Relaxed structures from a DFT study of these cases:
- a Ga dangling bond (backed by two Sb and one O) with added H near the interface of Al2O3 on Ga-terminated GaSb(001)
- a Ga dangling bond (backed by two Sb and one O) near the interface of Al2O3 on Ga-terminated GaSb(001)

They can include metastable forms and reference structures, such as a clean host or a free molecule. Learned potentials proposed many of the starting structures, and made any amorphous part.

A periodic cell (Al62Ga48H3O104Sb40, charge -1), relaxed in r2SCAN:
257
Lattice="12.2634 0 0 0 12.2634 0 -0.6517 0.1208 28.6474" pbc="T T T"
Ga 2.508 -0.001 0.003
Ga 0.928 3.009 0.026
O 9.078 8.477 0.024
Ga 2.76 6.538 0.33
Ga 5.936 2.768 0.353
Ga 0.248 8.493 0.36
Ga 7.226 9.11 0.395
Ga 8.489 6.593 0.495
H 7.174 7.519 1.074
Sb 10.756 1.861 1.407
Sb 4.226 1.366 1.744
Sb 4.567 7.945 1.67
Sb 1.362 10.553 1.749
Sb 7.431 4.467 1.807
Sb 7.968 11.119 1.762
Sb 1.636 4.698 1.893
Sb 10.678 7.349 1.92
Ga 12.007 12.233 3.077
Ga 9.191 3.096 3.245
Ga 5.809 6.138 3.214
Ga 6.007 12.161 3.198
Ga 2.989 9.173 3.348
Ga 9.164 9.205 3.258
Ga 3.018 3.012 3.419
Ga 12.176 5.956 3.512
Sb 1.284 1.494 4.747
Sb 7.553 1.514 4.691
Sb 7.519 7.622 4.715
Sb 10.637 10.737 4.809
Sb 4.504 4.595 4.907
Sb 1.469 7.627 4.872
Sb 4.5 10.713 4.851
Sb 10.623 4.461 4.992
Ga 6.1 3.034 6.316
Ga 9.053 6.143 6.308
Ga -0.07 9.214 6.326
Ga 9.001 12.214 6.266
Ga 2.914 12.27 6.275
Ga 2.925 6.073 6.437
Ga 6.014 9.11 6.353
Ga 11.961 2.752 6.597
Sb 4.483 1.542 7.805
Sb 10.648 7.67 7.817
Sb 1.364 4.515 7.884
Sb 7.551 4.594 7.88
Sb 4.464 7.595 7.944
Sb 1.452 10.71 7.881
Sb 7.526 10.678 7.852
Sb 10.293 1.206 8.227
H 9.22 0.165 9.33
Ga 9.149 9.204 9.349
Ga 6.005 12.273 9.349
Ga 2.991 3.066 9.382
Ga 5.984 6.028 9.444
Ga -0.099 6.141 9.383
Ga 2.903 9.133 9.437
Ga 9.024 3.141 9.518
Ga -0.044 12.188 9.483
Sb 7.653 7.576 10.784
Sb 4.439 10.747 10.836
Sb 1.475 1.54 10.926
Sb 7.464 1.553 11.014
Sb 10.638 4.662 10.963
Sb 10.642 10.682 11.01
Sb 4.487 4.478 11.054
Sb 1.357 7.621 11.06
Ga 6.091 9.167 12.101
Ga -0.049 3.122 12.422
Ga 2.97 12.257 12.45
Ga 9.107 12.306 12.427
Ga 2.906 6.005 12.533
Ga 9.072 6.138 12.497
Ga 5.941 2.948 12.748
Ga -0.172 9.176 12.658
Sb 4.701 7.6 13.647
Sb 7.453 10.69 13.714
Sb 10.659 1.621 13.936
Sb 7.621 4.63 14.122
Sb 1.452 10.803 14.072
Sb 1.401 4.48 14.196
Sb 10.417 7.685 14.215
Sb 4.284 1.365 14.264
Ga 3.418 9.321 15.079
Ga 5.705 11.676 15.4
Ga 0.059 0.348 15.51
Ga 11.841 5.912 15.539
Ga 6.285 6.461 15.546
Ga 8.467 9.071 15.489
Ga 9.475 3.35 15.57
Ga 2.421 2.52 15.868
O 2.378 7.905 16.017
O 4.824 10.112 16.113
O 5.974 2.925 16.33
O 10.755 4.593 16.345
O 4.424 5.621 16.305
O 6.945 8.183 16.253
O -0.349 9.458 16.391
O 6.977 0.085 16.631
O 1.146 1.367 16.601
Al 0.87 8.35 16.838
O 9.034 10.28 16.916
O 8.768 2.332 16.97
H 3.152 3.196 17.037
Al 3.395 6.819 17.012
Al 7.065 1.81 17.09
Al 5.406 4.345 17.101
O 11.312 12.186 17.081
O 0.318 6.71 17.194
Al 10.788 10.509 17.168
O 6.706 5.548 17.308
Al 5.781 8.992 17.392
O 4.248 8.175 17.834
O 11.27 2.477 17.873
Al 11.476 4.177 17.908
Al 7.849 11.245 17.914
Al 0.119 1.016 18.341
O 6.217 10.522 18.26
O 1.576 8.943 18.381
Al 9.741 1.717 18.467
O 0.927 4.297 18.478
O 9.075 6.941 18.508
O 4.596 3.872 18.644
O 2.727 6.218 18.575
Al 7.46 6.439 18.604
O 8.541 0.352 18.744
O 6.437 1.861 18.75
O 1.129 11.741 18.811
O 4.073 0.489 18.89
Al 0.781 6.079 18.868
O 6.537 7.951 18.891
O 11.122 10.15 18.877
O 11.205 5.448 19.098
Al 3.188 8.734 19.116
Al 4.77 2.132 19.168
Al 0.589 10.162 19.194
O 1.536 1.76 19.396
Al 5.148 11.326 19.468
Al 3.687 5.061 19.562
O 3.573 10.382 19.637
Al 2.475 0.234 19.677
O 8.848 2.705 19.682
O 8.327 10.105 19.676
O 11.01 1.055 19.753
Al 10.171 6.658 19.769
Al 1.162 3.356 19.956
Al 7.621 1.302 20.095
O 7.418 5.426 20.114
Al 9.967 9.912 20.142
Al 7.011 9.022 20.172
O 0.753 6.997 20.342
O 2.6 4.188 20.634
O 10.179 8.258 20.602
O 6.124 0.176 20.651
O 4.753 5.948 20.674
O 4.197 2.206 20.847
O 5.735 10.055 20.783
Al 8.062 3.891 20.944
O 3.271 8.269 20.89
O 0.813 9.745 20.851
Al 10.308 1.82 21.243
O 6.898 2.606 21.248
O -0.062 3.56 21.192
O 8.849 0.713 21.447
O 2.676 11.804 21.388
Al 6.464 6.14 21.537
O 10.367 6.083 21.569
Al 3.396 10.113 21.571
O 7.151 7.899 21.659
Al 1.323 7.997 21.657
O 10.507 10.62 21.731
O 9.569 3.464 21.847
Al 3.839 6.87 21.886
Al 5.527 1.864 21.955
Al 3.055 3.131 22.049
Al 10.94 4.504 21.975
Al 6.182 11.296 22.069
O 1.779 1.869 22.216
Al 10.524 7.704 22.219
Al -0.075 10.204 22.296
O 7.313 4.888 22.471
Al 9.204 11.632 22.465
O 7.777 10.536 22.569
O 11.374 1.591 22.705
O 2.297 6.651 22.689
O -0.211 8.407 22.708
Al 1.995 0.281 22.826
O 2.198 9.351 22.822
O 4.66 10.637 22.866
O 5.186 6.568 22.995
O 6.153 0.637 23.107
Al 0.452 2.863 23.062
Al 7.688 8.819 23.131
O 4.506 2.858 23.16
O 1.974 3.971 23.27
O 0.519 11.585 23.284
O 9.29 8.027 23.461
O 11.617 4.298 23.564
O 9.876 12.146 23.97
O 3.296 0.485 24.07
Al 7.816 4.419 24.051
Al 2.083 5.513 24.097
Al 11.601 0.49 24.164
Al 4.239 11.273 24.436
Al 1.945 9.123 24.534
Al 6.947 1.284 24.578
Al 3.999 2.054 24.633
O 8.069 2.719 24.595
O 9.185 5.347 24.604
Al 5.091 5.897 24.616
O 6.908 9.027 24.679
O 0.519 1.816 24.754
Al 9.493 7.021 24.959
O 6.457 4.91 25.139
O 3.579 5.139 25.054
Al 11.345 4.977 25.173
O 2.983 10.345 25.195
O 7.634 12.1 25.192
O 0.815 5.603 25.304
O 2.326 7.58 25.299
O 0.398 9.13 25.408
O 5.457 1.629 25.529
O 11.085 6.791 25.567
Al 9.414 12.007 25.733
O 5.145 7.232 25.757
Al 7.009 10.476 25.825
O 5.363 11.31 25.799
O 11.296 11.82 25.811
O 2.999 2.653 25.898
Al 0.524 7.299 26.035
Al 9.182 2.946 26.12
O 10.738 3.696 26.193
O 8.619 7.835 26.174
Al 1.29 2.33 26.274
Al 6.771 7.803 26.308
Al -0.139 10.444 26.503
O 8.759 10.521 26.476
Al 3.588 7.495 26.578
O 9.204 1.264 26.703
Al 3.18 4.367 26.741
Al 5.172 0.486 26.921
Al 6.565 4.647 26.959
Al 3.011 10.501 26.975
O 7.893 3.488 27.246
O 6.422 9.312 27.161
O 1.414 3.853 27.253
Al 9.289 9.085 27.276
O 1.334 10.962 27.304
O 4.93 3.993 27.425
O 6.968 6.318 27.434
O 3.11 6.041 27.493
O 3.479 8.946 27.475
O 11.005 9.454 27.507
O 3.624 12.104 27.524
O 0.843 1.468 27.792
O 0.69 7.463 27.868
O 6.239 1.296 28.099
Ga 8.116 1.654 28.275

A periodic cell (Al62Ga48H3O104Sb40, charge -1), relaxed in r2SCAN:
257
Lattice="12.2634 0 0 0 12.2634 0 -0.6517 0.1208 28.6474" pbc="T T T"
Ga 0.919 3.007 0.02
O 9.072 8.477 0.026
Ga 2.502 12.261 0.005
Ga 2.765 6.549 0.331
Ga 5.936 2.769 0.359
Ga 0.25 8.499 0.36
Ga 7.22 9.109 0.395
Ga 8.484 6.591 0.493
H 7.167 7.513 1.066
Sb 10.745 1.843 1.395
Sb 4.226 1.363 1.747
Sb 4.569 7.95 1.68
Sb 7.434 4.463 1.808
Sb 1.368 10.556 1.757
Sb 7.949 11.105 1.787
Sb 1.637 4.699 1.882
Sb 10.677 7.362 1.912
Ga 11.966 12.204 3.063
Ga 9.173 3.056 3.231
Ga 5.829 6.155 3.224
Ga 5.974 12.133 3.219
Ga 9.135 9.174 3.274
Ga 3.026 3.025 3.41
Ga 3.014 9.194 3.369
Ga -0.069 5.982 3.49
Sb 1.3 1.465 4.715
Sb 7.542 1.497 4.697
Sb 7.49 7.638 4.755
Sb 10.619 10.714 4.813
Sb 10.602 4.494 4.933
Sb 4.512 4.602 4.903
Sb 1.483 7.635 4.87
Sb 4.529 10.684 4.91
Ga 9.094 0.038 6.273
Ga 6.084 3.02 6.314
Ga 9.012 6.12 6.305
Ga -0.08 9.194 6.326
Ga 2.896 12.227 6.278
Ga -0.108 2.971 6.424
Ga 2.977 6.12 6.438
Ga 6.248 9.313 6.532
Sb 4.435 1.538 7.791
Sb 10.64 7.62 7.8
Sb 10.596 1.493 7.929
Sb 7.543 4.55 7.891
Sb 1.426 4.572 7.919
Sb 4.527 7.649 7.917
Sb 1.417 10.692 7.895
Sb 7.822 10.987 8.181
H 8.838 12.048 9.327
Ga 5.894 0.048 9.408
Ga 2.971 3.028 9.402
Ga 5.947 6.004 9.43
Ga -0.139 6.117 9.396
Ga 2.886 9.085 9.426
Ga 9.195 9.101 9.407
Ga -0.125 12.211 9.431
Ga 9.054 3.042 9.461
Sb 7.626 7.525 10.794
Sb 1.427 1.511 10.918
Sb 10.608 4.608 10.949
Sb 4.384 10.715 10.851
Sb 7.46 1.547 11.014
Sb 10.646 10.681 11.01
Sb 4.47 4.46 11.057
Sb 1.337 7.598 11.062
Ga 6.078 9.154 12.091
Ga -0.064 3.108 12.426
Ga 9.092 12.29 12.426
Ga 2.892 5.991 12.536
Ga 9.057 6.101 12.497
Ga 2.932 12.24 12.453
Ga 5.955 2.959 12.749
Ga -0.157 9.186 12.659
Sb 4.689 7.59 13.645
Sb 7.44 10.674 13.708
Sb 10.643 1.609 13.938
Sb 7.612 4.623 14.143
Sb 1.443 10.796 14.099
Sb 4.277 1.359 14.244
Sb 1.387 4.468 14.196
Sb 10.41 7.676 14.193
Ga 3.411 9.311 15.084
Ga 5.694 11.669 15.393
Ga 0.043 0.343 15.515
Ga 11.828 5.906 15.537
Ga 6.271 6.456 15.549
Ga 8.459 9.058 15.484
Ga 9.467 3.34 15.574
Ga 2.415 2.506 15.862
O 2.366 7.894 16.017
O 4.819 10.105 16.112
O 5.966 2.92 16.328
O 10.744 4.588 16.346
O 4.414 5.612 16.305
O 6.937 8.175 16.254
O -0.363 9.447 16.392
O 6.965 0.078 16.625
O 1.137 1.358 16.601
Al 0.858 8.34 16.837
O 9.022 10.271 16.912
O 8.759 2.321 16.97
H 3.148 3.183 17.03
Al 3.384 6.811 17.012
Al 7.055 1.804 17.088
Al 5.396 4.338 17.101
O 11.299 12.179 17.086
O 0.307 6.7 17.193
Al 10.775 10.501 17.169
O 6.694 5.543 17.312
Al 5.772 8.985 17.392
O 4.238 8.168 17.831
O 11.261 2.471 17.874
Al 11.468 4.17 17.909
Al 7.838 11.241 17.907
Al 0.11 1.009 18.344
O 6.209 10.515 18.261
O 1.564 8.935 18.379
Al 9.732 1.71 18.467
O 0.919 4.289 18.48
O 9.066 6.937 18.51
O 4.586 3.864 18.644
O 2.718 6.211 18.575
Al 7.451 6.435 18.605
O 8.533 0.342 18.742
O 6.428 1.853 18.748
O 1.117 11.732 18.811
O 4.065 0.484 18.888
Al 0.773 6.072 18.869
O 6.526 7.945 18.893
O 11.11 10.142 18.878
O 11.197 5.441 19.1
Al 3.178 8.73 19.112
Al 4.762 2.126 19.169
Al 0.577 10.153 19.193
O 1.529 1.749 19.398
Al 5.139 11.322 19.465
Al 3.679 5.055 19.562
O 3.562 10.379 19.627
Al 2.468 0.22 19.674
O 8.835 2.7 19.676
O 8.314 10.096 19.684
O 11.002 1.05 19.755
Al 10.163 6.651 19.771
Al 1.156 3.347 19.956
Al 7.613 1.295 20.093
O 7.412 5.421 20.114
Al 9.955 9.903 20.143
Al 6.996 9.018 20.174
O 0.747 6.992 20.343
O 6.123 0.164 20.646
O 2.593 4.181 20.633
O 10.174 8.25 20.603
O 4.747 5.941 20.673
O 4.192 2.2 20.849
O 5.712 10.047 20.786
Al 8.057 3.884 20.939
O 3.269 8.263 20.885
O 0.804 9.739 20.851
Al 10.304 1.812 21.247
O 6.891 2.6 21.245
O -0.065 3.554 21.194
O 8.843 0.708 21.448
O 2.679 11.796 21.387
Al 6.458 6.133 21.537
O 10.362 6.077 21.571
Al 3.407 10.104 21.569
O 7.141 7.895 21.66
Al 1.319 7.995 21.657
O 10.498 10.615 21.73
O 9.565 3.457 21.84
Al 3.833 6.865 21.884
Al 5.521 1.867 21.958
Al 3.048 3.125 22.049
Al 10.936 4.498 21.975
Al 6.175 11.294 22.069
O 1.774 1.861 22.218
Al 10.52 7.698 22.221
Al -0.085 10.2 22.294
O 7.308 4.882 22.47
Al 9.196 11.626 22.465
O 7.768 10.53 22.567
O 11.369 1.585 22.707
O 2.291 6.645 22.687
O -0.215 8.404 22.71
Al 1.994 0.272 22.823
O 2.202 9.344 22.819
O 4.66 10.633 22.874
O 5.179 6.561 22.994
O 6.148 0.637 23.104
Al 0.448 2.857 23.063
Al 7.682 8.814 23.131
O 4.5 2.857 23.161
O 1.968 3.966 23.271
O 0.516 11.579 23.282
O 9.285 8.021 23.461
O 11.61 4.292 23.565
O 9.873 12.137 23.969
O 3.293 0.482 24.07
Al 7.809 4.416 24.051
Al 2.079 5.509 24.095
Al 11.598 0.483 24.164
Al 4.235 11.271 24.44
Al 1.941 9.121 24.531
Al 6.943 1.28 24.576
Al 3.995 2.051 24.634
O 8.065 2.715 24.59
O 9.175 5.343 24.609
Al 5.085 5.893 24.615
O 6.905 9.022 24.681
O 0.515 1.811 24.755
Al 9.488 7.017 24.961
O 6.449 4.903 25.139
O 3.574 5.136 25.055
Al 11.345 4.974 25.174
O 2.976 10.345 25.196
O 7.629 12.094 25.185
O 0.812 5.602 25.304
O 2.322 7.579 25.298
O 0.394 9.128 25.407
O 5.454 1.625 25.528
O 11.082 6.787 25.567
Al 9.409 12.003 25.73
O 5.142 7.229 25.756
Al 7.004 10.473 25.826
O 5.358 11.307 25.803
O 11.292 11.818 25.811
O 2.997 2.649 25.9
Al 0.522 7.298 26.035
Al 9.18 2.945 26.112
O 10.736 3.694 26.195
O 8.618 7.835 26.177
Al 1.288 2.326 26.273
Al 6.769 7.801 26.308
Al -0.142 10.442 26.502
O 8.752 10.522 26.481
Al 3.585 7.494 26.576
O 9.197 1.263 26.696
Al 3.176 4.366 26.742
Al 5.165 0.484 26.922
Al 6.56 4.644 26.959
Al 3.005 10.499 26.977
O 7.89 3.484 27.24
O 6.418 9.308 27.161
O 1.41 3.851 27.251
Al 9.285 9.085 27.279
O 1.328 10.96 27.306
O 4.926 3.99 27.428
O 6.967 6.314 27.431
O 3.108 6.041 27.494
O 3.475 8.944 27.473
O 11.001 9.455 27.508
O 3.618 12.103 27.526
O 0.839 1.467 27.792
O 0.689 7.466 27.868
O 6.234 1.291 28.099
Ga 8.105 1.663 28.264

A periodic cell (Al62Ga48H3O104Sb40, net moment 1 μB), relaxed in r2SCAN:
257
Lattice="12.2634 0 0 0 12.2634 0 -0.6517 0.1208 28.6474" pbc="T T T"
Ga 0.922 3.01 0.008
O 9.089 8.473 0.03
Ga 2.76 6.54 0.327
Ga 5.931 2.769 0.355
Ga 0.245 8.491 0.362
Ga 7.24 9.113 0.387
Ga 8.479 6.591 0.485
H 7.162 7.524 1.06
Sb 10.741 1.859 1.397
Sb 4.214 1.362 1.742
Sb 4.559 7.951 1.67
Sb 7.421 4.473 1.811
Sb 1.357 10.555 1.751
Sb 7.963 11.114 1.772
Sb 1.622 4.692 1.885
Sb 10.664 7.346 1.921
Ga 11.959 12.214 3.05
Ga 9.164 3.064 3.228
Ga 5.796 6.144 3.211
Ga 5.986 12.145 3.188
Ga 2.981 9.17 3.349
Ga 9.145 9.194 3.262
Ga 3.01 3.019 3.411
Ga 12.175 5.951 3.506
Sb 1.291 1.449 4.728
Sb 7.524 1.508 4.684
Sb 7.506 7.616 4.726
Sb 10.627 10.721 4.808
Sb 4.495 4.594 4.903
Sb 1.459 7.623 4.87
Sb 4.493 10.704 4.858
Sb 10.573 4.474 4.97
Ga 8.992 12.217 6.24
Ga 6.087 3.034 6.31
Ga 9.028 6.152 6.338
Ga -0.075 9.208 6.324
Ga 2.92 12.252 6.299
Ga 2.933 6.084 6.424
Ga 6.011 9.112 6.364
Ga 12.11 2.909 6.461
Sb 4.484 1.54 7.806
Sb 10.642 7.676 7.82
Sb 1.395 4.545 7.932
Sb 7.529 4.589 7.883
Sb 1.443 10.699 7.882
Sb 7.534 10.695 7.858
Sb 4.461 7.598 7.952
Sb 10.363 1.299 8.119
H 9.354 0.254 9.192
Ga 3.007 3.044 9.407
Ga -0.127 6.154 9.405
Ga 9.158 9.216 9.359
Ga 6.008 12.285 9.36
Ga 9.011 3.148 9.517
Ga 5.979 6.032 9.457
Ga 2.898 9.133 9.451
Ga -0.034 12.198 9.478
Sb 7.652 7.586 10.785
Sb 4.443 10.75 10.835
Sb 1.468 1.545 10.94
Sb 7.46 1.57 11.025
Sb 10.631 4.652 10.969
Sb 10.664 10.688 11.014
Sb 4.487 4.482 11.066
Sb 1.355 7.62 11.068
Ga 6.086 9.168 12.106
Ga -0.052 3.127 12.437
Ga 9.11 12.31 12.43
Ga 2.902 6.007 12.547
Ga 9.065 6.14 12.498
Ga 2.971 12.252 12.454
Ga -0.162 9.175 12.676
Ga 5.939 2.961 12.772
Sb 4.702 7.599 13.648
Sb 7.454 10.69 13.709
Sb 10.659 1.621 13.94
Sb 7.624 4.634 14.131
Sb 1.458 10.804 14.081
Sb 1.398 4.486 14.201
Sb 10.415 7.685 14.214
Sb 4.287 1.365 14.267
Ga 3.42 9.316 15.085
Ga 5.71 11.674 15.407
Ga 0.06 0.347 15.516
Ga 11.838 5.915 15.549
Ga 8.464 9.072 15.491
Ga 9.476 3.35 15.578
Ga 6.279 6.457 15.556
Ga 2.421 2.523 15.871
O 2.379 7.902 16.016
O 4.827 10.111 16.108
O 6.942 8.183 16.247
O 5.978 2.925 16.323
O 10.756 4.59 16.346
O 4.432 5.625 16.303
O -0.35 9.452 16.378
O 6.981 0.082 16.629
O 1.152 1.367 16.596
Al 0.871 8.349 16.839
O 9.036 10.277 16.911
O 8.767 2.332 16.97
H 3.158 3.215 17.024
Al 3.395 6.818 17.016
Al 7.065 1.808 17.092
Al 5.407 4.341 17.103
O 11.317 12.179 17.078
O 0.319 6.708 17.191
Al 10.791 10.502 17.165
O 6.709 5.545 17.308
Al 5.783 8.989 17.397
O 4.247 8.176 17.834
O 11.269 2.471 17.869
Al 11.476 4.171 17.913
Al 7.853 11.238 17.924
O 6.215 10.523 18.257
Al 0.116 1.012 18.353
O 1.577 8.944 18.379
Al 9.74 1.717 18.471
O 0.927 4.292 18.479
O 9.078 6.939 18.505
O 4.592 3.867 18.642
O 2.726 6.213 18.573
Al 7.463 6.437 18.605
O 8.541 0.353 18.743
O 6.438 1.863 18.75
O 1.127 11.739 18.813
O 4.073 0.489 18.89
Al 0.781 6.075 18.869
O 6.541 7.951 18.887
O 11.124 10.142 18.873
O 11.207 5.447 19.096
Al 3.188 8.736 19.118
Al 4.771 2.129 19.173
Al 0.59 10.16 19.197
O 1.534 1.758 19.397
Al 5.148 11.326 19.469
Al 3.687 5.058 19.564
O 3.573 10.383 19.638
Al 2.475 0.232 19.679
O 8.849 2.706 19.683
O 8.328 10.105 19.666
O 11.009 1.053 19.754
Al 10.172 6.656 19.77
Al 1.163 3.353 19.96
Al 7.621 1.302 20.097
O 7.419 5.425 20.114
Al 9.968 9.91 20.14
Al 7.014 9.021 20.172
O 0.753 6.997 20.34
O 2.599 4.187 20.637
O 10.173 8.256 20.603
O 6.125 0.176 20.651
O 4.754 5.948 20.672
O 5.738 10.055 20.781
O 4.197 2.205 20.851
Al 8.063 3.891 20.945
O 3.271 8.268 20.89
O 0.813 9.743 20.852
Al 10.307 1.819 21.247
O 6.898 2.606 21.25
O -0.063 3.558 21.195
O 8.849 0.711 21.448
O 2.676 11.803 21.39
Al 6.464 6.14 21.536
O 10.369 6.081 21.569
Al 3.395 10.111 21.573
O 7.152 7.899 21.658
Al 1.322 7.995 21.658
O 10.507 10.62 21.728
O 9.568 3.462 21.851
Al 3.838 6.869 21.886
Al 5.527 1.864 21.957
Al 10.939 4.502 21.98
Al 3.055 3.129 22.052
Al 6.183 11.294 22.068
O 1.779 1.866 22.218
Al 10.523 7.702 22.22
Al -0.077 10.203 22.296
O 7.316 4.891 22.471
Al 9.205 11.63 22.465
O 7.777 10.533 22.569
O 11.374 1.587 22.707
O 2.296 6.649 22.691
O -0.212 8.406 22.71
Al 1.995 0.278 22.827
O 2.198 9.35 22.825
O 4.662 10.633 22.867
O 5.186 6.567 22.994
O 6.153 0.635 23.109
Al 0.452 2.86 23.061
Al 7.689 8.816 23.131
O 4.507 2.856 23.163
O 1.973 3.967 23.274
O 0.519 11.582 23.287
O 9.288 8.019 23.464
O 11.615 4.294 23.57
Al 7.817 4.416 24.049
O 9.876 12.141 23.973
O 3.295 0.481 24.075
Al 2.082 5.51 24.096
Al 11.601 0.486 24.164
Al 4.239 11.269 24.436
Al 1.943 9.122 24.535
Al 6.947 1.282 24.577
Al 4 2.051 24.634
O 8.071 2.717 24.597
O 9.184 5.336 24.619
Al 5.09 5.894 24.612
O 6.91 9.024 24.682
O 0.519 1.812 24.754
Al 9.494 7.014 24.962
O 6.455 4.905 25.138
O 3.579 5.139 25.057
Al 11.35 4.974 25.179
O 2.985 10.34 25.199
O 7.633 12.1 25.198
O 0.818 5.601 25.309
O 2.325 7.581 25.306
O 0.397 9.128 25.413
O 5.458 1.628 25.533
O 11.086 6.787 25.574
Al 9.415 12.006 25.734
O 5.146 7.228 25.757
Al 7.01 10.476 25.824
O 5.36 11.306 25.805
O 11.296 11.819 25.817
O 3.002 2.65 25.902
Al 0.525 7.297 26.036
Al 9.187 2.95 26.113
O 10.747 3.694 26.208
O 8.62 7.831 26.177
Al 1.292 2.327 26.269
Al 6.772 7.803 26.299
Al -0.139 10.443 26.504
O 8.758 10.521 26.482
Al 3.59 7.492 26.577
O 9.204 1.267 26.703
Al 3.18 4.367 26.738
Al 5.169 0.484 26.921
Al 6.563 4.644 26.952
Al 3.016 10.494 26.978
O 7.893 3.485 27.249
O 6.427 9.308 27.162
O 1.414 3.851 27.253
Al 9.291 9.082 27.274
O 1.336 10.956 27.311
O 4.93 3.99 27.431
O 6.969 6.314 27.432
O 3.11 6.039 27.498
O 3.483 8.939 27.484
O 11.006 9.453 27.514
O 3.623 12.101 27.533
O 0.837 1.468 27.79
O 0.687 7.461 27.876
O 6.231 1.296 28.108
Ga 8.106 1.672 28.255
Ga 1.852 12.379 28.639
